Relaxed structures: R-3m YOF(0001) on R-3m GeSb2Te4(0001)

4 cells of YOF(0001) on 3 of GeSb2Te4(0001), with [11-20] along [10-10]; the film is strained by −2.6% and −2.6% in the plane and +2.7% along its normal. The learned potential PET-MAD placed the film on the substrate, for up to three pairs of terminations. DFT then relaxed up to 6 Å on each side of the interface, with the rest of the substrate held and the rest of the film rigid, and the same atoms of each slab alone.

The interface (24 F, 6 Ge, 24 O, 12 Sb, 24 Te and 24 Y atoms), relaxed in r2SCAN+rVV10:
114
Lattice="0 7.3783 0 -6.3898 -3.6891 0 0 0 60.48" pbc="T T F"
Te -6.388 -1.229 7.459
Te -2.128 -1.229 7.459
Te -4.258 2.46 7.459
Sb -6.384 1.232 9.158
Sb -2.124 1.232 9.158
Sb -4.254 4.921 9.158
Te -6.388 -3.687 11.168
Te -4.258 0.002 11.168
Te -2.129 3.691 11.168
Ge -2.13 -1.23 12.825
Ge -4.26 2.459 12.825
Ge 0 2.459 12.825
Te -4.26 -2.459 14.514
Te -2.13 1.23 14.514
Te 0 4.919 14.514
Sb -4.26 0 16.522
Sb 0 0 16.522
Sb -2.13 3.689 16.522
Te -2.13 -1.23 18.222
Te -4.26 2.459 18.222
Te 0 2.459 18.222
Te -4.26 -2.459 21.177
Te -2.13 1.23 21.177
Te 0 4.919 21.177
Sb -4.26 0 22.877
Sb 0 0 22.877
Sb -2.13 3.689 22.877
Te -2.13 -1.23 24.886
Te -4.26 2.459 24.886
Te 0 2.459 24.886
Ge -4.26 -2.459 26.575
Ge -2.13 1.23 26.575
Ge 0 4.919 26.575
Te -4.264 -0.012 28.261
Te -0.014 0.011 28.251
Te -2.115 3.695 28.253
Sb -6.387 -1.226 30.255
Sb -2.137 -1.228 30.268
Sb -4.26 2.461 30.274
Te -6.362 1.247 31.952
Te -2.168 1.24 31.956
Te -4.257 4.899 31.968
F -4.251 -0.799 34.97
F -1.021 1.027 34.986
F -4.25 2.867 34.965
F -1.069 4.712 34.989
Y -6.374 -0.815 36.085
Y -3.183 1.03 36.073
Y -6.373 2.875 36.081
Y -3.182 4.718 36.075
O -5.305 -2.659 36.686
O -2.117 -0.813 36.678
O -5.31 1.031 36.684
O -2.118 2.872 36.681
O -6.375 -0.815 38.371
O -3.182 1.029 38.37
O -6.376 2.875 38.37
O -3.178 4.719 38.37
Y -5.309 -2.659 38.97
Y -2.116 -0.814 38.967
Y -5.31 1.03 38.97
Y -2.116 2.874 38.968
F -4.245 -0.815 40.058
F -1.05 1.03 40.058
F -4.245 2.875 40.058
F -1.05 4.719 40.058
F -5.31 -2.66 41.425
F -2.115 -0.815 41.425
F -5.31 1.03 41.425
F -2.115 2.874 41.425
Y -4.246 -0.815 42.514
Y -1.051 1.03 42.514
Y -4.246 2.874 42.514
Y -1.051 4.719 42.514
O -6.376 -0.815 43.107
O -3.181 1.029 43.107
O -6.376 2.874 43.107
O -3.181 4.718 43.107
O -4.245 -0.815 44.83
O -1.051 1.03 44.83
O -4.245 2.874 44.83
O -1.051 4.719 44.83
Y -6.375 -0.815 45.423
Y -3.18 1.03 45.423
Y -6.375 2.874 45.423
Y -3.18 4.719 45.423
F -5.311 -2.66 46.512
F -2.116 -0.815 46.512
F -5.311 1.029 46.512
F -2.116 2.874 46.512
F -6.375 -0.815 47.87
F -3.18 1.03 47.87
F -6.375 2.874 47.87
F -3.18 4.719 47.87
Y -5.311 -2.659 48.97
Y -2.116 -0.814 48.97
Y -5.311 1.03 48.97
Y -2.116 2.875 48.97
O -4.245 -0.815 49.567
O -1.05 1.03 49.567
O -4.245 2.874 49.567
O -1.05 4.719 49.567
O -5.31 -2.66 51.26
O -2.115 -0.815 51.26
O -5.31 1.029 51.26
O -2.115 2.874 51.26
Y -4.245 -0.815 51.867
Y -1.05 1.029 51.867
Y -4.245 2.874 51.867
Y -1.05 4.719 51.867
F -6.374 -0.812 52.982
F -3.179 1.033 52.982
F -6.374 2.877 52.982
F -3.179 4.722 52.982

The strained slab of R-3m YOF(0001) alone (24 F, 24 O and 24 Y atoms), relaxed in r2SCAN+rVV10:
72
Lattice="0 7.3783 0 -6.3898 -3.6891 0 0 0 32" pbc="T T F"
F -4.245 -0.81 6.998
F -1.05 1.034 6.999
F -4.245 2.879 6.999
F -1.05 4.724 6.998
Y -6.375 -0.81 8.114
Y -3.18 1.034 8.114
Y -6.375 2.879 8.114
Y -3.18 4.723 8.114
O -5.31 -2.655 8.718
O -2.115 -0.811 8.718
O -5.31 1.034 8.718
O -2.115 2.879 8.718
O -6.375 -0.81 10.406
O -3.181 1.034 10.406
O -6.375 2.879 10.406
O -3.181 4.723 10.406
Y -5.311 -2.655 11.007
Y -2.116 -0.81 11.007
Y -5.311 1.034 11.007
Y -2.115 2.879 11.007
F -4.245 -0.81 12.096
F -1.051 1.034 12.096
F -4.246 2.879 12.096
F -1.051 4.724 12.096
F -5.309 -2.657 13.471
F -2.115 -0.813 13.471
F -5.309 1.032 13.471
F -2.115 2.876 13.471
Y -4.245 -0.813 14.56
Y -1.05 1.032 14.56
Y -4.245 2.876 14.56
Y -1.05 4.721 14.56
O -6.375 -0.813 15.153
O -3.18 1.032 15.153
O -6.375 2.876 15.153
O -3.18 4.721 15.153
O -4.245 -0.813 16.875
O -1.05 1.032 16.875
O -4.245 2.876 16.875
O -1.05 4.721 16.875
Y -6.374 -0.813 17.469
Y -3.179 1.032 17.469
Y -6.374 2.876 17.469
Y -3.179 4.721 17.469
F -5.31 -2.657 18.558
F -2.115 -0.813 18.558
F -5.31 1.032 18.558
F -2.115 2.876 18.558
F -6.374 -0.813 19.915
F -3.179 1.032 19.915
F -6.374 2.876 19.915
F -3.179 4.721 19.915
Y -5.31 -2.657 21.015
Y -2.115 -0.812 21.015
Y -5.31 1.032 21.015
Y -2.115 2.877 21.015
O -4.244 -0.812 21.613
O -1.049 1.032 21.613
O -4.244 2.877 21.613
O -1.049 4.721 21.613
O -5.309 -2.657 23.305
O -2.114 -0.813 23.305
O -5.309 1.032 23.305
O -2.114 2.876 23.305
Y -4.244 -0.813 23.913
Y -1.049 1.032 23.913
Y -4.244 2.876 23.913
Y -1.049 4.721 23.913
F -6.373 -0.809 25.027
F -3.178 1.035 25.027
F -6.373 2.88 25.027
F -3.178 4.724 25.027
